Relaxed structures from a DFT study of these cases:
- C in place of one Al atom in the top plane of the Al/Rh-terminated RhAl(110) surface
- C in place of one Al atom 2.2 Å below the Al/Rh-terminated RhAl(110) surface
- C in place of one Al atom 4.3 Å below the Al/Rh-terminated RhAl(110) surface

They can include metastable forms, forms that only their symmetry keeps from distorting, and reference structures, such as a clean host or a free molecule. Many lattices were held, and may come from another functional. Learned potentials proposed many of the starting structures, and made any amorphous part.

A slab (35 Al, 1 C and 36 Rh atoms), relaxed in rev-vdW-DF2 with the first 24 atoms held:
72
Lattice="8.9631 0 0 -2.9877 8.4505 0 0 0 24.1" pbc="T T F"
Rh 4.482 0 5.5
Al 1.992 0.704 5.5
Rh -0.498 1.408 5.5
Al 5.975 2.113 5.5
Rh 3.486 2.817 5.5
Al 0.996 3.521 5.5
Rh -1.494 4.225 5.5
Al 4.979 4.929 5.5
Rh 2.49 5.634 5.5
Al 0 6.338 5.5
Rh -2.49 7.042 5.5
Al 3.984 7.746 5.5
Al 0 0 7.613
Rh 6.473 0.704 7.613
Al 3.984 1.408 7.613
Rh 1.494 2.113 7.613
Al -0.996 2.817 7.613
Rh 5.477 3.521 7.613
Al 2.988 4.225 7.613
Rh 0.498 4.929 7.613
Al -1.992 5.634 7.613
Rh 4.482 6.338 7.613
Al 1.992 7.042 7.613
Rh -0.498 7.746 7.613
Rh 4.483 0 9.72
Al 1.991 0.703 9.712
Rh 8.461 1.405 9.721
Al 5.976 2.112 9.711
Rh 3.483 2.817 9.719
Al 0.994 3.521 9.71
Rh -1.492 4.227 9.715
Al 4.981 4.931 9.71
Rh 2.492 5.631 9.724
Al 0.001 6.338 9.713
Rh -2.487 7.044 9.724
Al 3.984 7.745 9.714
Rh 6.466 0.699 11.822
Al 3.98 1.422 11.836
Rh 1.476 2.106 11.815
Al 7.963 2.809 11.839
Rh 5.486 3.528 11.804
Rh 0.5 4.925 11.815
Al -1.984 5.641 11.843
Rh 4.491 6.336 11.826
Al 1.994 7.035 11.841
Rh -0.49 7.751 11.821
Al 5.973 8.445 11.85
Al 2.991 4.216 11.853
Rh 4.471 0.03 13.884
Rh 8.425 1.384 13.925
Rh 3.48 2.834 13.886
Rh -1.482 4.223 13.884
Rh 2.489 5.634 13.903
Rh -2.453 7.052 13.936
Al 1.986 0.74 13.959
Al 5.952 2.141 13.956
Al 0.994 3.511 13.963
Al 4.989 4.932 13.966
Al 0.018 6.33 13.966
Al 3.98 7.724 13.968
Rh 6.26 0.644 15.947
Rh 1.419 2.096 15.95
Rh 5.541 3.559 15.947
Rh -0.299 7.84 15.948
Rh 0.476 4.912 15.966
Rh 4.515 6.346 15.97
C 4.379 0.285 16.111
Al 7.963 2.779 16.139
Al 3.023 4.128 16.107
Al -1.97 5.63 16.151
Al 5.975 8.434 16.159
Al 2.096 6.748 16.325

A slab (35 Al, 1 C and 36 Rh atoms), relaxed in rev-vdW-DF2 with the first 24 atoms held:
72
Lattice="8.9631 0 0 -2.9877 8.4505 0 0 0 24.1" pbc="T T F"
Rh 4.482 0 5.5
Al 1.992 0.704 5.5
Rh -0.498 1.408 5.5
Al 5.975 2.113 5.5
Rh 3.486 2.817 5.5
Al 0.996 3.521 5.5
Rh -1.494 4.225 5.5
Al 4.979 4.929 5.5
Rh 2.49 5.634 5.5
Al 0 6.338 5.5
Rh -2.49 7.042 5.5
Al 3.984 7.746 5.5
Al 0 0 7.613
Rh 6.473 0.704 7.613
Al 3.984 1.408 7.613
Rh 1.494 2.113 7.613
Al -0.996 2.817 7.613
Rh 5.477 3.521 7.613
Al 2.988 4.225 7.613
Rh 0.498 4.929 7.613
Al -1.992 5.634 7.613
Rh 4.482 6.338 7.613
Al 1.992 7.042 7.613
Rh -0.498 7.746 7.613
Rh 4.48 0 9.725
Al 1.993 0.704 9.718
Rh -0.493 1.408 9.725
Al 5.974 2.112 9.703
Rh 3.481 2.815 9.725
Al 0.997 3.521 9.715
Rh -1.494 4.226 9.72
Al 4.975 4.933 9.7
Rh 2.485 5.632 9.726
Al 0 6.338 9.715
Rh -2.485 7.044 9.725
Al 3.983 7.741 9.701
Rh 6.468 0.693 11.805
Al 3.975 1.405 11.845
Rh 1.498 2.116 11.849
Al -0.984 2.824 11.83
Rh 5.463 3.526 11.803
Al 2.984 4.211 11.85
Rh 0.493 4.929 11.828
Al 6.97 5.634 11.838
Rh 4.473 6.334 11.812
Rh -0.49 7.746 11.842
Al 5.975 8.446 11.838
Al 1.982 7.05 11.85
Al 6.062 2.148 13.819
Rh 8.446 1.387 13.903
Rh 7.453 4.233 13.913
Rh 2.471 5.623 13.888
Rh 6.451 7.035 13.892
Rh 4.445 0.051 13.986
Al 1.953 0.685 14.003
Rh 3.49 2.749 14
Al 0.976 3.513 13.994
Al 4.96 4.934 13.952
Al -0.014 6.34 13.992
Al 3.968 7.724 13.954
C 4.693 1.672 15.459
Rh 6.368 0.723 15.916
Rh 5.421 3.454 15.921
Rh 1.385 2.1 15.975
Rh 0.476 4.921 15.984
Rh 4.465 6.324 15.961
Rh -0.574 7.699 15.975
Al 7.96 2.816 16.203
Al 2.915 4.245 16.172
Al 6.965 5.645 16.18
Al 1.956 6.979 16.167
Al 5.935 8.428 16.165

A slab (35 Al, 1 C and 36 Rh atoms), relaxed in rev-vdW-DF2 with the first 24 atoms held:
72
Lattice="8.9631 0 0 -2.9877 8.4505 0 0 0 24.1" pbc="T T F"
Rh 4.482 0 5.5
Al 1.992 0.704 5.5
Rh -0.498 1.408 5.5
Al 5.975 2.113 5.5
Rh 3.486 2.817 5.5
Al 0.996 3.521 5.5
Rh -1.494 4.225 5.5
Al 4.979 4.929 5.5
Rh 2.49 5.634 5.5
Al 0 6.338 5.5
Rh -2.49 7.042 5.5
Al 3.984 7.746 5.5
Al 0 0 7.613
Rh 6.473 0.704 7.613
Al 3.984 1.408 7.613
Rh 1.494 2.113 7.613
Al -0.996 2.817 7.613
Rh 5.477 3.521 7.613
Al 2.988 4.225 7.613
Rh 0.498 4.929 7.613
Al -1.992 5.634 7.613
Rh 4.482 6.338 7.613
Al 1.992 7.042 7.613
Rh -0.498 7.746 7.613
Rh 4.486 0.002 9.724
Al 1.993 0.704 9.707
Rh 8.463 1.407 9.719
Al 5.975 2.112 9.715
Rh 3.487 2.816 9.724
Al 0.999 3.518 9.702
Rh 7.466 4.224 9.715
Al 4.979 4.929 9.716
Rh 2.494 5.636 9.726
Al 0 6.343 9.701
Rh 6.471 7.042 9.717
Al 3.983 7.747 9.717
Rh 6.481 0.709 11.836
Rh 1.492 2.109 11.806
Al 7.967 2.812 11.837
Rh 5.481 3.517 11.824
Rh 0.499 4.93 11.784
Al 6.967 5.638 11.837
Rh 4.489 6.343 11.828
Rh -0.504 7.747 11.801
Al -2.984 8.45 11.848
Al 3.986 1.408 11.863
Al 3 4.212 11.857
Al 1.991 7.06 11.857
Al 2.029 0.715 13.949
Rh -0.453 1.423 13.919
Rh 3.459 2.821 13.938
Al 0.997 3.557 13.904
Rh -1.484 4.222 13.882
Rh 2.495 5.635 13.89
Al 0.017 6.308 13.906
Rh -2.455 7.058 13.932
Rh 1.469 8.427 13.933
Al 5.933 2.098 13.985
Al 4.985 4.933 13.965
Al 3.984 7.752 13.975
Rh 6.521 0.727 15.942
Rh 5.538 3.557 15.938
Rh 0.504 4.934 15.936
Rh 1.501 2.087 16.039
Rh 4.463 6.322 15.969
Rh -0.52 7.754 16.042
Al -0.98 2.832 16.114
Al 3.018 4.206 16.12
Al 6.957 5.612 16.141
Al 2.009 7.074 16.115
Al 5.851 8.405 16.179
C 1.856 0.65 17.14

A slab (35 Al, 1 C and 36 Rh atoms), relaxed in rev-vdW-DF2 with the first 24 atoms held:
72
Lattice="8.9631 0 0 -2.9877 8.4505 0 0 0 24.1" pbc="T T F"
Rh 4.482 0 5.5
Al 1.992 0.704 5.5
Rh -0.498 1.408 5.5
Al 5.975 2.113 5.5
Rh 3.486 2.817 5.5
Al 0.996 3.521 5.5
Rh -1.494 4.225 5.5
Al 4.979 4.929 5.5
Rh 2.49 5.634 5.5
Al 0 6.338 5.5
Rh -2.49 7.042 5.5
Al 3.984 7.746 5.5
Al 0 0 7.613
Rh 6.473 0.704 7.613
Al 3.984 1.408 7.613
Rh 1.494 2.113 7.613
Al -0.996 2.817 7.613
Rh 5.477 3.521 7.613
Al 2.988 4.225 7.613
Rh 0.498 4.929 7.613
Al -1.992 5.634 7.613
Rh 4.482 6.338 7.613
Al 1.992 7.042 7.613
Rh -0.498 7.746 7.613
Rh 4.492 -0.001 9.715
Al 1.998 0.693 9.722
Rh -0.498 1.408 9.714
Al 5.974 2.111 9.718
Rh 3.487 2.818 9.722
Al 0.993 3.533 9.722
Rh 7.458 4.221 9.705
Al 4.978 4.928 9.718
Rh 2.5 5.64 9.718
Al 0.003 6.339 9.716
Rh 6.465 7.039 9.706
Al 3.982 7.746 9.718
Rh 6.475 0.698 11.819
Al 3.987 1.399 11.84
Rh 1.491 2.111 11.805
Al -0.996 2.823 11.83
Rh 5.483 3.523 11.834
Al 2.983 4.236 11.842
Rh 0.497 4.919 11.79
Al -1.966 5.644 11.811
Rh 4.49 6.345 11.828
Rh -0.5 7.753 11.792
Al -2.978 8.445 11.83
Al 1.951 7.024 11.882
Rh 4.48 0.006 13.904
Al 1.999 0.699 13.91
Rh 8.455 1.403 13.885
Rh 3.472 2.811 13.893
Al 0.995 3.525 13.909
Rh -1.494 4.287 13.895
Rh 2.482 5.626 13.906
Rh -2.44 6.995 13.897
Al 5.96 2.099 13.971
Al 4.933 4.931 13.99
Al 3.979 7.73 13.978
C -0.891 6.021 14.881
Rh 0.419 4.969 15.847
Rh 1.477 2.104 15.93
Rh -0.528 7.665 15.851
Rh 6.475 0.7 15.97
Rh 5.439 3.498 15.971
Rh 4.45 6.331 15.992
Al 3.973 1.39 16.126
Al 2.972 4.226 16.135
Al 1.984 7.041 16.124
Al 7.94 2.806 16.159
Al 5.953 8.441 16.165
Al 6.755 5.545 16.592

A slab (35 Al, 1 C and 36 Rh atoms), relaxed in rev-vdW-DF2 with the first 24 atoms held:
72
Lattice="8.9631 0 0 -2.9877 8.4505 0 0 0 24.1" pbc="T T F"
Rh 4.482 0 5.5
Al 1.992 0.704 5.5
Rh -0.498 1.408 5.5
Al 5.975 2.113 5.5
Rh 3.486 2.817 5.5
Al 0.996 3.521 5.5
Rh -1.494 4.225 5.5
Al 4.979 4.929 5.5
Rh 2.49 5.634 5.5
Al 0 6.338 5.5
Rh -2.49 7.042 5.5
Al 3.984 7.746 5.5
Al 0 0 7.613
Rh 6.473 0.704 7.613
Al 3.984 1.408 7.613
Rh 1.494 2.113 7.613
Al -0.996 2.817 7.613
Rh 5.477 3.521 7.613
Al 2.988 4.225 7.613
Rh 0.498 4.929 7.613
Al -1.992 5.634 7.613
Rh 4.482 6.338 7.613
Al 1.992 7.042 7.613
Rh -0.498 7.746 7.613
Rh 4.493 0.006 9.704
Al 1.996 0.695 9.719
Rh -0.493 1.411 9.717
Al 5.979 2.115 9.718
Rh 3.489 2.82 9.725
Al 0.992 3.529 9.726
Rh 7.459 4.222 9.72
Al 4.977 4.925 9.719
Rh 2.493 5.632 9.715
Al 0 6.335 9.711
Rh 6.459 7.035 9.706
Al 3.983 7.744 9.713
Rh 6.494 0.706 11.805
Al 3.993 1.406 11.831
Rh 1.498 2.109 11.814
Rh 0.493 4.93 11.788
Al -1.976 5.654 11.832
Rh 4.445 6.312 11.83
Al 1.962 7.045 11.828
Rh -0.502 7.756 11.772
Al 5.976 8.441 11.828
Al -0.988 2.84 11.869
Rh 5.498 3.528 11.855
Al 2.965 4.236 11.87
Rh 6.435 7.033 13.85
Rh 4.511 0.016 13.852
Al 2.018 0.632 13.901
Rh -0.49 1.401 13.901
Rh 3.489 2.814 13.903
Rh 2.21 5.669 13.949
Al 6.004 2.082 13.958
Al 1.034 3.41 13.977
Rh -1.308 4.422 13.953
Al 4.987 4.909 13.968
Al 3.975 7.692 13.958
C 0.201 5.762 14.551
Rh -0.372 7.367 15.657
Rh 5.523 3.452 15.935
Rh 4.469 6.255 15.95
Rh 6.513 0.631 15.956
Rh 1.555 1.947 15.953
Al 4.018 1.266 16.1
Rh 0.57 4.723 16.132
Al -2.923 8.314 16.099
Al 7.984 2.694 16.187
Al 3.063 4.112 16.193
Al 6.91 5.547 16.277
Al 2.071 7.006 16.284

A slab (35 Al, 1 C and 36 Rh atoms), relaxed in rev-vdW-DF2 with the first 24 atoms held:
72
Lattice="8.9631 0 0 -2.9877 8.4505 0 0 0 24.1" pbc="T T F"
Rh 4.482 0 5.5
Al 1.992 0.704 5.5
Rh -0.498 1.408 5.5
Al 5.975 2.113 5.5
Rh 3.486 2.817 5.5
Al 0.996 3.521 5.5
Rh -1.494 4.225 5.5
Al 4.979 4.929 5.5
Rh 2.49 5.634 5.5
Al 0 6.338 5.5
Rh -2.49 7.042 5.5
Al 3.984 7.746 5.5
Al 0 0 7.613
Rh 6.473 0.704 7.613
Al 3.984 1.408 7.613
Rh 1.494 2.113 7.613
Al -0.996 2.817 7.613
Rh 5.477 3.521 7.613
Al 2.988 4.225 7.613
Rh 0.498 4.929 7.613
Al -1.992 5.634 7.613
Rh 4.482 6.338 7.613
Al 1.992 7.042 7.613
Rh -0.498 7.746 7.613
Al 1.994 0.706 9.71
Rh -0.487 1.412 9.735
Al 5.969 2.12 9.71
Rh 3.484 2.801 9.693
Al 1.025 3.532 9.684
Rh -1.482 4.234 9.726
Rh 2.48 5.644 9.693
Al 0.006 6.337 9.709
Rh -2.488 7.038 9.712
Al 3.982 7.738 9.709
Rh 1.489 8.449 9.71
Al 4.933 4.911 9.75
Rh 6.457 0.697 11.808
Al 3.99 1.409 11.793
Rh 1.512 2.18 11.822
Al 7.915 2.814 11.843
Rh 5.477 3.512 11.813
Rh 0.557 4.889 11.823
Al 6.95 5.626 11.836
Rh 4.478 6.348 11.81
Al 1.998 7.044 11.793
Rh -0.518 7.739 11.818
Al 5.953 8.427 11.835
C 2.179 3.938 12.665
Rh 3.41 2.861 13.785
Rh 2.461 5.549 13.787
Rh 8.428 1.375 13.889
Al 5.947 2.1 13.947
Rh 7.427 4.23 13.907
Al 4.964 4.931 13.92
Rh 6.451 7.033 13.906
Al 3.95 7.728 13.943
Rh 1.461 8.437 13.881
Al 1.961 0.686 13.996
Al -0.034 6.333 13.997
Al 0.795 3.447 14.182
Rh 6.423 0.687 15.942
Rh 5.388 3.495 15.917
Rh 4.395 6.3 15.918
Rh 1.454 2.06 16.027
Rh 0.438 4.944 16.029
Rh -0.54 7.729 15.983
Al 3.945 1.383 16.181
Al 7.878 2.797 16.219
Al 2.923 4.197 16.233
Al 6.897 5.615 16.168
Al 1.945 7.04 16.18
Al 5.912 8.41 16.165

A slab (35 Al, 1 C and 36 Rh atoms), relaxed in rev-vdW-DF2 with the first 24 atoms held:
72
Lattice="8.9631 0 0 -2.9877 8.4505 0 0 0 24.1" pbc="T T F"
Rh 4.482 0 5.5
Al 1.992 0.704 5.5
Rh -0.498 1.408 5.5
Al 5.975 2.113 5.5
Rh 3.486 2.817 5.5
Al 0.996 3.521 5.5
Rh -1.494 4.225 5.5
Al 4.979 4.929 5.5
Rh 2.49 5.634 5.5
Al 0 6.338 5.5
Rh -2.49 7.042 5.5
Al 3.984 7.746 5.5
Al 0 0 7.613
Rh 6.473 0.704 7.613
Al 3.984 1.408 7.613
Rh 1.494 2.113 7.613
Al -0.996 2.817 7.613
Rh 5.477 3.521 7.613
Al 2.988 4.225 7.613
Rh 0.498 4.929 7.613
Al -1.992 5.634 7.613
Rh 4.482 6.338 7.613
Al 1.992 7.042 7.613
Rh -0.498 7.746 7.613
Rh 4.478 0.003 9.7
Al 1.987 0.713 9.714
Rh 8.452 1.406 9.708
Al 5.97 2.123 9.713
Rh 3.491 2.805 9.693
Al 1.012 3.476 9.709
Rh -1.468 4.232 9.721
Al 5.001 4.887 9.708
Al -0.008 6.347 9.704
Rh 6.46 7.039 9.733
Al 3.983 7.755 9.704
Rh 2.51 5.583 9.82
Al -0.007 0.025 11.835
Rh 6.479 0.716 11.815
Al 3.947 1.503 11.841
Rh 1.472 2.098 11.819
Al 7.963 2.821 11.837
Rh 5.506 3.519 11.817
Rh 0.583 4.91 11.802
C 2.63 5.251 11.824
Al -1.986 5.625 11.829
Rh 4.431 6.273 11.801
Al 1.911 7.264 11.825
Rh -0.517 7.749 11.813
Rh 2.514 5.568 13.74
Rh 4.479 0.01 13.915
Rh 8.445 1.405 13.905
Rh 3.486 2.811 13.922
Rh -1.459 4.237 13.88
Rh 6.455 7.037 13.861
Al 1.978 0.712 13.967
Al 5.972 2.13 13.97
Al 1.007 3.473 13.971
Al 5.011 4.888 13.961
Al -0.007 6.352 13.965
Al 3.975 7.754 13.968
Rh 0.535 4.943 15.928
Rh 4.453 6.316 15.923
Rh 6.463 0.705 15.963
Rh 1.474 2.099 15.979
Rh 5.501 3.535 15.97
Rh -0.505 7.747 15.95
Al 3.973 1.439 16.132
Al 5.96 8.424 16.148
Al -0.991 2.831 16.152
Al 2.993 4.201 16.168
Al -1.984 5.642 16.156
Al 1.988 7.054 16.174
